Relaxed structures: Fm-3m Au(110) on R-3 ZnPtF6(12-32)

5 cells of Au(110) on 1 of ZnPtF6(12-32), with [1-11] along [2-201]; the film is strained by +2.4% and −0.5% in the plane and −1.1% along its normal. The learned potential PET-MAD placed the film on the substrate, for up to three pairs of terminations. DFT then relaxed up to 6 Å on each side of the interface, with the rest of the substrate held and the rest of the film rigid, and the same atoms of each slab alone.

The interface (40 Au, 72 F, 12 Pt and 12 Zn atoms), relaxed in r2SCAN+rVV10:
136
Lattice="7.2705 0 0 2.5745 8.372 0 0 0 44.8" pbc="T T F"
F 2.331 7.39 6.906
F 2.736 4.718 6.962
F 7.511 5.755 7.579
Pt 2.107 6.01 8.173
F 6.152 8.159 8.337
Zn 5.889 6.264 8.536
F 3.193 2.418 8.561
F 3.979 6.233 8.764
F 1.095 0.754 9.032
F 8.678 7.393 9.445
F 1.829 4.603 9.55
Pt 2.902 0.978 9.743
Zn 6.599 0.844 9.904
F 6.859 2.808 10.041
F 6.596 5.555 10.165
F 4.714 1.176 10.432
F 4.438 3.971 10.582
F 5.226 7.774 10.962
F 2.221 2.171 11.101
Zn 2.564 4.138 11.332
Pt 6.207 4.086 11.382
F 2.948 6.084 11.65
F 7.309 0.449 11.693
F 7.986 4.261 12.148
F 7.715 7.165 12.158
F 5.839 2.632 12.607
F 5.538 5.394 12.65
Zn 5.843 7.381 12.877
Pt 9.496 7.365 12.927
F 3.641 0.949 13.202
F 3.278 3.695 13.192
F 1.143 2.036 13.704
F 4.006 7.583 13.667
F 6.203 0.299 14.169
F 1.871 5.924 14.179
Pt 2.928 2.256 14.464
Zn 6.563 2.256 14.464
F 6.56 6.961 14.749
F 6.923 4.215 14.759
F 4.713 2.477 15.224
F 4.425 5.302 15.261
F 2.578 0.818 15.737
F 2.215 3.564 15.727
Zn 2.575 5.522 16.022
Pt 6.21 5.522 16.022
F 7.267 1.855 16.306
F 2.934 7.48 16.317
F 5.132 0.195 16.819
F 7.995 5.743 16.782
F 5.86 4.083 17.294
F 5.496 6.83 17.284
Zn 3.282 0.416 17.579
Pt 6.917 0.416 17.579
F 3.641 2.374 17.874
F 3.278 5.12 17.864
F 1.431 0.636 18.339
F 1.143 3.461 18.376
F 6.203 1.724 18.841
F 9.141 7.349 18.852
Pt 2.928 3.681 19.136
Zn 6.563 3.681 19.136
F 3.985 0.014 19.421
F 6.923 5.639 19.431
F 4.713 3.902 19.897
F 4.425 6.727 19.933
F 2.578 2.243 20.409
F 2.215 4.989 20.399
Zn 2.599 6.932 20.735
Pt 6.208 6.948 20.665
F 7.246 3.255 20.999
F 0.353 0.523 21.055
F 7.998 7.146 21.39
F 5.192 1.611 21.568
F 5.827 5.478 21.877
F 5.5 8.267 21.903
Zn 3.314 1.85 22.23
Pt 6.973 1.844 22.32
F 3.647 3.781 22.624
F 3.225 6.436 22.576
F 1.484 2.062 23.05
F 8.43 4.778 23.319
F 6.324 3.165 23.614
F 6.741 0.461 23.663
Zn 6.533 5.149 23.681
F 7.083 7.034 23.774
Pt 2.978 5.036 23.961
F 3.973 1.513 24.067
F 4.527 7.987 24.488
F 4.809 5.227 24.62
Pt 6.378 8.263 25.135
F 2.716 3.728 25.344
F 2.338 6.327 25.282
Zn 2.839 8.278 25.493
F 5.56 0.229 25.917
F 6.346 6.599 26.143
F 3.119 1.058 26.502
Au 0.443 0.356 27.961
Au 5.379 2.026 28.014
Au 2.977 3.712 27.964
Au 7.844 5.333 28.058
Au 5.261 7.048 28.224
Au 7.809 2.841 29.267
Au 5.384 4.491 29.289
Au 2.902 6.206 29.328
Au 7.819 7.876 29.338
Au 2.92 1.23 29.391
Au 0.465 0.358 30.827
Au 5.36 2.02 30.834
Au 2.937 3.716 30.811
Au 7.781 5.374 30.858
Au 5.405 7.043 30.922
Au 7.778 2.864 32.209
Au 5.367 4.515 32.219
Au 2.963 6.207 32.226
Au 7.872 7.899 32.237
Au 2.9 1.212 32.252
Au 0.456 0.349 33.719
Au 5.333 2.024 33.719
Au 2.94 3.698 33.719
Au 7.817 5.373 33.719
Au 5.424 7.047 33.719
Au 2.896 1.183 35.107
Au 7.774 2.857 35.107
Au 5.38 4.532 35.107
Au 2.987 6.206 35.107
Au 7.864 7.88 35.107
Au 0.458 0.343 36.691
Au 5.335 2.018 36.691
Au 2.942 3.692 36.691
Au 7.819 5.367 36.691
Au 5.426 7.041 36.691
Au 2.899 1.18 37.916
Au 7.776 2.854 37.916
Au 5.383 4.529 37.916
Au 2.989 6.203 37.916
Au 7.867 7.878 37.916

The slab of R-3 ZnPtF6(12-32) alone (72 F, 12 Pt and 12 Zn atoms), relaxed in r2SCAN+rVV10:
96
Lattice="7.2705 0 0 2.5745 8.372 0 0 0 33.6" pbc="T T F"
F 2.331 7.39 6.896
F 2.736 4.718 6.952
F 7.511 5.755 7.569
Pt 2.107 6.01 8.163
F 6.152 8.159 8.327
Zn 5.889 6.264 8.526
F 3.193 2.418 8.551
F 3.979 6.233 8.754
F 1.095 0.754 9.021
F 8.678 7.393 9.435
F 1.829 4.603 9.539
Pt 2.902 0.978 9.733
Zn 6.599 0.844 9.893
F 6.859 2.808 10.031
F 6.596 5.555 10.155
F 4.714 1.176 10.421
F 4.438 3.971 10.572
F 5.226 7.774 10.952
F 2.221 2.171 11.091
Zn 2.564 4.138 11.322
Pt 6.207 4.086 11.372
F 2.948 6.084 11.64
F 7.309 0.449 11.683
F 7.986 4.261 12.137
F 7.715 7.165 12.148
F 5.839 2.632 12.597
F 5.538 5.394 12.64
Zn 5.843 7.381 12.867
Pt 9.496 7.365 12.917
F 3.641 0.949 13.192
F 3.278 3.695 13.181
F 1.143 2.036 13.694
F 4.006 7.583 13.657
F 6.203 0.299 14.159
F 1.871 5.924 14.169
Pt 2.928 2.256 14.454
Zn 6.563 2.256 14.454
F 6.923 4.215 14.749
F 6.56 6.961 14.739
F 4.713 2.477 15.214
F 4.425 5.302 15.251
F 2.578 0.818 15.727
F 2.215 3.564 15.716
Zn 2.575 5.522 16.012
Pt 6.21 5.522 16.012
F 7.267 1.855 16.296
F 2.934 7.48 16.306
F 5.132 0.195 16.809
F 7.995 5.743 16.772
F 5.86 4.083 17.284
F 5.496 6.83 17.274
Zn 3.282 0.416 17.569
Pt 6.917 0.416 17.569
F 3.641 2.374 17.864
F 3.278 5.12 17.854
F 1.431 0.636 18.329
F 1.143 3.461 18.366
F 6.203 1.724 18.831
F 9.141 7.349 18.841
Pt 2.928 3.681 19.126
Zn 6.563 3.681 19.126
F 3.985 0.014 19.411
F 6.923 5.639 19.421
F 4.713 3.902 19.886
F 4.425 6.727 19.923
F 2.578 2.243 20.399
F 2.215 4.989 20.389
Zn 2.587 6.929 20.719
Pt 6.204 6.946 20.66
F 0.316 0.539 20.946
F 7.283 3.294 20.972
F 5.143 1.673 21.448
F 7.981 7.141 21.426
F 5.82 5.493 21.888
F 5.487 8.233 21.924
Pt 6.921 1.85 22.209
Zn 3.298 1.807 22.273
F 3.627 3.775 22.479
F 3.211 6.534 22.602
F 1.42 1.976 22.995
F 8.412 4.768 23.156
F 6.542 0.399 23.443
F 6.275 3.143 23.526
Zn 6.531 5.112 23.684
Pt 2.954 4.975 23.836
F 4.028 1.357 24.037
F 7.017 6.922 24.147
F 4.761 5.193 24.547
F 4.43 8.111 24.831
F 2.665 3.535 25.018
Zn 2.536 8.066 25.093
F 2.289 6.169 25.239
Pt 6.308 8.316 25.411
F 5.6 0.185 26.01
F 3.107 1.245 26.618
F 6.063 6.932 26.676

The strained slab of Fm-3m Au(110) alone (40 Au atoms), relaxed in r2SCAN+rVV10:
40
Lattice="7.2705 0 0 2.5745 8.372 0 0 0 23.04" pbc="T T F"
Au 0.468 0.358 6.587
Au 5.345 2.032 6.587
Au 2.951 3.705 6.586
Au 7.829 5.381 6.586
Au 5.436 7.057 6.585
Au 2.905 1.195 7.836
Au 7.782 2.87 7.833
Au 5.389 4.544 7.832
Au 2.996 6.217 7.832
Au 7.873 7.892 7.834
Au 0.462 0.356 9.393
Au 5.341 2.032 9.393
Au 2.948 3.707 9.393
Au 7.823 5.379 9.393
Au 5.429 7.054 9.393
Au 2.901 1.194 10.753
Au 7.778 2.868 10.754
Au 5.384 4.543 10.754
Au 2.99 6.217 10.754
Au 7.867 7.891 10.753
Au 0.461 0.356 12.257
Au 5.338 2.03 12.257
Au 2.945 3.704 12.257
Au 7.822 5.379 12.257
Au 5.429 7.053 12.257
Au 2.901 1.189 13.645
Au 7.778 2.863 13.645
Au 5.385 4.538 13.645
Au 2.992 6.212 13.645
Au 7.869 7.887 13.645
Au 0.463 0.35 15.228
Au 5.34 2.024 15.228
Au 2.947 3.699 15.228
Au 7.824 5.373 15.228
Au 5.431 7.047 15.228
Au 2.903 1.186 16.453
Au 7.78 2.861 16.453
Au 5.387 4.535 16.453
Au 2.994 6.21 16.453
Au 7.871 7.884 16.453
